Relaxed point defects in Ga4As3P (P-43m)

Each is one defect in a periodic cell, named by the atoms that it adds and removes. Nearby atoms may have rearranged, and its site needn't be the most stable one. Unless it was free, the lattice is the bulk crystal's, which may come from another functional.

Mn in place of one Ga atom (As18Ga23MnP6, charge +4, atomic moments summing to 3.7 μB), relaxed in r2SCAN:
48
Lattice="-5.6111 -5.6111 5.6111 -5.6111 5.6111 5.6111 -5.6111 0 -11.2221" pbc="T T T"
Ga -7.011 -1.397 -9.794
As -8.426 -0.018 -8.398
Ga -6.99 1.359 -6.981
As -8.414 -2.831 -5.568
P -11.213 0.004 -5.605
P -5.614 0.004 -5.603
As -8.411 2.796 -5.621
Mn -9.872 -4.296 -4.287
Ga -6.977 -1.357 -4.195
Ga -9.837 1.378 -4.23
Ga -4.247 1.401 -4.226
As -11.169 -2.847 -2.833
As -8.4 0.013 -2.804
As -2.807 0.006 -2.812
As -11.225 2.786 -2.794
Ga -15.436 -1.378 -1.38
Ga -9.785 -1.367 -1.372
Ga -4.229 -1.363 -1.361
Ga -12.591 1.349 -1.378
Ga -6.986 1.392 -1.369
Ga -9.896 4.252 -1.374
As -8.395 -2.818 0.011
P -11.205 -0.016 -0.018
P -5.603 0.006 -0.009
As -8.409 2.825 -0.02
Ga -12.596 -1.362 1.328
Ga -6.977 -1.361 1.377
Ga -9.844 1.383 1.359
Ga -4.245 1.382 1.39
Ga -7.001 4.256 1.376
As -11.235 -2.781 2.796
As -5.608 -2.823 2.799
As -14.035 0.043 2.791
As -8.402 0.009 2.795
As -11.193 2.804 2.8
As -5.624 2.811 2.8
Ga -7.006 -4.212 4.235
Ga -9.852 -1.355 4.244
Ga -12.572 1.411 4.247
Ga -4.276 -1.384 4.255
Ga -6.976 1.38 4.26
As -8.427 -2.806 5.606
P -11.22 0.001 5.608
As -8.413 2.799 5.603
P -5.647 5.587 5.596
Ga -6.962 -1.379 6.959
Ga -9.845 1.373 6.987
As -8.403 -0.026 8.405

Mn in place of one Ga atom (As18Ga23MnP6, charge +2, atomic moments summing to 2.5 μB), relaxed in r2SCAN:
48
Lattice="-5.6111 -5.6111 5.6111 -5.6111 5.6111 5.6111 -5.6111 0 -11.2221" pbc="T T T"
Ga -7.017 -1.405 -9.813
As -8.42 -0.017 -8.4
Ga -6.992 1.34 -6.979
As -8.416 -2.826 -5.572
P -11.22 0.012 -5.609
P -5.607 0.002 -5.603
As -8.407 2.802 -5.624
Mn -9.873 -4.285 -4.283
Ga -6.972 -1.366 -4.193
Ga -9.838 1.38 -4.232
Ga -4.239 1.393 -4.222
As -11.179 -2.84 -2.833
As -14.014 -0.017 -2.811
As -8.408 0.01 -2.805
As -2.812 -0.001 -2.804
As -11.224 2.804 -2.794
Ga -15.434 -1.39 -1.392
Ga -9.788 -1.371 -1.367
Ga -4.234 -1.362 -1.366
Ga -12.589 1.344 -1.384
Ga -6.977 1.393 -1.372
Ga -9.875 4.241 -1.37
As -8.407 -2.815 0.012
P -11.208 -0.004 -0.012
P -5.615 0.007 0.003
As -8.407 2.828 -0.011
Ga -12.584 -1.378 1.338
Ga -6.983 -1.364 1.383
Ga -9.831 1.385 1.364
Ga -4.241 1.378 1.391
Ga -6.988 4.255 1.377
As -11.229 -2.783 2.81
As -5.61 -2.818 2.799
As -14.033 0.044 2.789
As -8.412 0.012 2.801
As -11.199 2.803 2.807
As -5.625 2.813 2.803
Ga -7.018 -4.204 4.216
Ga -9.836 -1.361 4.228
Ga -4.28 -1.384 4.244
Ga -6.992 1.389 4.231
Ga -12.563 1.41 4.261
As -8.431 -2.81 5.615
P -11.215 -0.004 5.611
As -8.42 2.805 5.607
P -5.641 5.595 5.596
Ga -6.976 -1.382 6.948
Ga -9.837 1.375 6.985

Mn in place of one Ga atom (As18Ga23MnP6, atomic moments summing to 3.8 μB), loosely relaxed in r2SCAN:
48
Lattice="-5.6111 -5.6111 5.6111 -5.6111 5.6111 5.6111 -5.6111 0 -11.2221" pbc="T T T"
As -8.423 -0.009 -8.393
Ga -9.846 -1.418 -6.964
Ga -7.025 1.4 -6.957
As -8.364 -2.862 -5.604
P -11.214 -0.022 -5.595
P -5.639 0.009 -5.605
As -8.442 2.834 -5.595
Mn -9.873 -4.289 -4.276
Ga -12.582 -1.421 -4.22
Ga -6.983 -1.394 -4.222
Ga -9.838 1.375 -4.231
Ga -4.248 1.387 -4.244
As -11.21 -2.858 -2.77
As -14.004 -0.014 -2.801
As -8.418 -0.011 -2.806
As -2.83 -0.004 -2.834
As -11.205 2.835 -2.834
Ga -9.835 -1.397 -1.372
Ga -4.227 -1.372 -1.376
Ga -12.552 1.388 -1.412
Ga -6.991 1.382 -1.392
Ga -9.864 4.283 -1.391
P -0.051 0.002 -0.058
As -8.403 -2.801 0.019
P -11.197 0.011 -0.016
P -5.614 0.004 -0.008
As -8.415 2.829 -0.027
Ga -6.979 -1.367 1.387
Ga -1.394 -1.361 1.364
Ga -12.595 -1.339 1.361
Ga -9.829 1.389 1.37
Ga -4.24 1.364 1.383
Ga -6.987 4.234 1.372
As -11.232 -2.785 2.8
As -5.613 -2.817 2.805
As -8.41 0.008 2.811
As -13.985 0.074 2.829
As -11.2 2.807 2.814
As -5.619 2.796 2.799
Ga -7.029 -4.239 4.195
Ga -9.841 -1.375 4.24
Ga -6.979 1.37 4.249
Ga -4.254 4.244 4.222
Ga -12.552 1.403 4.279
As -8.422 -2.818 5.609
P -11.204 0.001 5.63
As -8.418 2.802 5.611
Ga -9.821 1.373 7.004

Mn in place of one Ga atom (As18Ga23MnP6, charge -2, atomic moments summing to 3.9 μB), loosely relaxed in r2SCAN:
48
Lattice="-5.6111 -5.6111 5.6111 -5.6111 5.6111 5.6111 -5.6111 0 -11.2221" pbc="T T T"
Ga -9.807 -1.358 -6.987
Ga -6.97 1.423 -7.004
As -8.424 -2.792 -5.606
P -5.601 0.016 -5.62
As -8.414 2.804 -5.607
Mn -9.868 -4.278 -4.276
Ga -6.993 -1.364 -4.27
Ga -12.587 -1.368 -4.191
Ga -9.844 1.389 -4.234
Ga -4.227 1.376 -4.249
As -11.197 -2.807 -2.819
As -5.621 -2.792 -2.806
As -14.034 0.011 -2.781
As -8.414 0.006 -2.804
As -2.809 -0.008 -2.818
As -11.22 2.804 -2.81
As -5.6 2.796 -2.802
Ga -9.878 -1.366 -1.378
Ga -4.23 -1.39 -1.384
Ga -12.608 1.421 -1.356
Ga -6.986 1.368 -1.375
Ga -9.823 4.243 -1.389
As -8.41 -2.792 -0.005
P -11.227 0.016 0.016
P -5.602 -0.017 -0.007
As -8.418 2.799 0.005
Ga -12.608 -1.369 1.406
Ga -6.982 -1.379 1.379
Ga -9.852 1.381 1.388
Ga -4.218 1.374 1.358
Ga -6.986 4.219 1.381
As -5.607 -2.797 2.816
As -14.015 0.014 2.821
As -8.418 -0.009 2.804
As -2.788 0.019 2.789
As -5.602 2.784 2.789
Ga -6.98 -4.251 4.238
Ga -9.836 -1.384 4.242
Ga -12.592 1.357 4.241
Ga -6.984 1.371 4.233
Ga -4.262 4.227 4.245
As -8.398 -2.796 5.612
P -11.211 -0.02 5.626
P -5.612 0.01 5.611
As -8.433 2.777 5.612
P -5.637 5.598 5.592
Ga -9.85 1.363 7.011
Ga -6.986 4.225 6.958

Mn in place of one Ga atom (As18Ga23MnP6, charge -4, atomic moments summing to 2.9 μB), loosely relaxed in r2SCAN:
48
Lattice="-5.6111 -5.6111 5.6111 -5.6111 5.6111 5.6111 -5.6111 0 -11.2221" pbc="T T T"
Ga -9.79 -1.37 -6.986
Ga -6.994 1.439 -7.003
P -5.607 0.041 -5.652
P -11.181 -5.587 -5.559
As -8.394 -2.788 -5.6
P -11.22 -0.022 -5.601
As -8.433 2.826 -5.595
Mn -9.869 -4.215 -4.291
Ga -6.961 -1.359 -4.29
Ga -4.23 1.381 -4.264
Ga -12.603 -1.374 -4.181
Ga -9.843 1.387 -4.234
As -11.212 -2.805 -2.812
As -5.642 -2.804 -2.802
As -14.027 0.026 -2.771
As -8.419 -0.031 -2.815
As -2.813 -0.009 -2.838
As -11.2 2.824 -2.817
As -5.603 2.786 -2.806
Ga -9.901 -1.375 -1.366
Ga -4.225 -1.41 -1.392
Ga -12.583 1.429 -1.357
Ga -6.995 1.356 -1.382
Ga -9.801 4.269 -1.403
As -8.406 -2.801 -0.027
P -11.229 0.024 0.028
P -5.603 -0.025 -0.024
As -8.432 2.774 0.002
Ga -4.228 1.375 1.338
Ga -12.633 -1.352 1.425
Ga -6.976 -1.396 1.374
Ga -9.857 1.384 1.401
Ga -6.993 4.187 1.38
As -5.615 -2.805 2.835
As -8.415 -0.021 2.809
As -2.795 0.028 2.78
As -14.069 0.062 2.767
As -5.594 2.777 2.791
Ga -12.604 1.307 4.232
Ga -6.971 1.354 4.237
Ga -6.969 -4.307 4.264
Ga -9.85 -1.39 4.255
Ga -4.283 4.257 4.265
As -8.392 -2.801 5.598
As -8.416 2.776 5.613
P -11.212 -0.022 5.657
Ga -9.85 1.374 7.012
Ga -6.958 4.256 6.954

Mn in place of one Ga atom (As18Ga23MnP6, charge -3, atomic moments summing to 3.6 μB), relaxed in r2SCAN:
48
Lattice="-5.6111 -5.6111 5.6111 -5.6111 5.6111 5.6111 -5.6111 0 -11.2221" pbc="T T T"
Ga -9.794 -1.36 -6.986
Ga -6.982 1.429 -6.992
As -8.407 -2.796 -5.61
P -11.212 -0.014 -5.604
P -5.602 0.023 -5.634
As -8.426 2.824 -5.593
Mn -9.871 -4.265 -4.286
Ga -6.984 -1.362 -4.278
Ga -4.224 1.376 -4.257
Ga -12.585 -1.374 -4.182
Ga -9.843 1.388 -4.235
As -11.2 -2.813 -2.807
As -5.628 -2.797 -2.801
As -14.028 0.012 -2.775
As -8.42 -0.012 -2.809
As -2.812 -0.011 -2.83
As -11.204 2.823 -2.82
As -5.601 2.78 -2.813
Ga -9.891 -1.364 -1.371
Ga -4.228 -1.398 -1.383
Ga -12.59 1.422 -1.366
Ga -6.988 1.364 -1.377
Ga -9.815 4.254 -1.389
As -8.408 -2.798 -0.015
P -11.232 0.025 0.021
P -5.608 -0.021 -0.011
P -0.036 -0.01 -0.032
As -8.428 2.776 0.007
Ga -4.223 1.377 1.343
Ga -12.614 -1.355 1.416
Ga -6.983 -1.391 1.377
Ga -9.854 1.377 1.404
Ga -6.986 4.207 1.371
As -5.607 -2.795 2.823
As -14.018 0.029 2.822
As -8.413 -0.015 2.817
As -2.788 0.029 2.786
As -5.601 2.778 2.787
Ga -6.994 -4.25 4.227
Ga -9.851 -1.392 4.242
Ga -12.587 1.353 4.249
Ga -6.975 1.364 4.243
Ga -4.268 4.239 4.247
As -8.398 -2.789 5.606
P -11.205 -0.008 5.636
As -8.428 2.774 5.617
Ga -9.851 1.368 7.017
Ga -6.98 4.242 6.959

Mn in place of one Ga atom (As18Ga23MnP6, charge -1, atomic moments summing to 4.4 μB), relaxed in r2SCAN:
48
Lattice="-5.6111 -5.6111 5.6111 -5.6111 5.6111 5.6111 -5.6111 0 -11.2221" pbc="T T T"
Ga -9.81 -1.361 -6.988
Ga -6.982 1.418 -6.996
As -8.404 -2.777 -5.611
P -11.219 0.002 -5.61
P -5.605 0.017 -5.623
As -8.42 2.813 -5.601
Mn -9.875 -4.277 -4.275
Ga -6.983 -1.363 -4.257
Ga -12.589 -1.368 -4.2
Ga -9.84 1.382 -4.23
Ga -4.229 1.38 -4.249
As -11.21 -2.783 -2.794
As -5.618 -2.802 -2.804
As -14.03 0.011 -2.789
As -8.412 0 -2.801
As -2.816 -0.007 -2.823
As -11.213 2.815 -2.812
As -5.598 2.797 -2.805
Ga -9.865 -1.363 -1.366
Ga -4.234 -1.386 -1.382
Ga -12.599 1.419 -1.368
Ga -6.986 1.378 -1.379
Ga -9.823 4.242 -1.38
As -8.409 -2.797 -0.003
P -11.228 0.016 0.016
P -5.606 -0.004 -0.004
As -8.418 2.793 0.008
Ga -12.602 -1.368 1.404
Ga -6.982 -1.381 1.381
Ga -9.848 1.379 1.391
Ga -4.219 1.374 1.361
Ga -6.987 4.221 1.377
As -5.606 -2.798 2.817
As -14.009 -0.002 2.829
As -8.415 -0.005 2.81
As -2.79 0.014 2.79
As -5.606 2.783 2.789
Ga -6.991 -4.256 4.222
Ga -9.837 -1.386 4.242
Ga -12.594 1.36 4.241
Ga -6.984 1.374 4.237
Ga -4.249 4.222 4.226
As -8.397 -2.803 5.611
P -11.215 -0.009 5.624
As -8.433 2.785 5.611
P -5.652 5.563 5.563
Ga -9.851 1.37 7.006
Ga -6.994 4.223 6.966

Mn in place of one Ga atom (As18Ga23MnP6, charge +1, atomic moments summing to 3.1 μB), loosely relaxed in r2SCAN:
48
Lattice="-5.6111 -5.6111 5.6111 -5.6111 5.6111 5.6111 -5.6111 0 -11.2221" pbc="T T T"
As -8.442 -0.033 -8.386
Ga -7.014 1.362 -6.991
Ga -9.885 -1.41 -6.94
P -11.233 0.003 -5.594
P -5.611 0.021 -5.621
As -8.421 2.819 -5.616
As -8.369 -2.833 -5.544
Mn -9.861 -4.293 -4.304
Ga -6.936 -1.361 -4.214
Ga -9.836 1.375 -4.231
Ga -4.234 1.397 -4.24
As -11.204 -2.853 -2.845
As -14.019 -0.007 -2.784
As -8.388 0.008 -2.817
As -2.826 0.002 -2.815
As -11.22 2.818 -2.813
Ga -15.469 -1.355 -1.356
Ga -9.778 -1.404 -1.406
Ga -4.222 -1.37 -1.365
Ga -12.558 1.359 -1.379
Ga -6.977 1.389 -1.376
Ga -9.866 4.274 -1.403
As -8.388 -2.815 0.006
P -11.177 -0.022 -0.032
P -5.61 0.006 0.004
P -0.086 0.007 0.024
As -8.408 2.838 -0.032
Ga -12.565 -1.376 1.336
Ga -6.974 -1.369 1.386
Ga -1.433 -1.411 1.396
Ga -9.818 1.383 1.354
Ga -4.247 1.374 1.406
Ga -6.997 4.251 1.376
As -11.223 -2.789 2.805
As -5.618 -2.829 2.82
As -8.409 0.003 2.799
As -13.993 0.068 2.775
As -11.178 2.811 2.802
As -5.632 2.821 2.816
Ga -7.044 -4.219 4.222
Ga -9.846 -1.364 4.232
Ga -12.544 1.411 4.246
Ga -6.995 1.379 4.238
As -8.449 -2.805 5.617
P -11.221 -0.001 5.616
As -8.435 2.784 5.617
Ga -7.003 -1.387 6.97
Ga -9.846 1.366 6.999
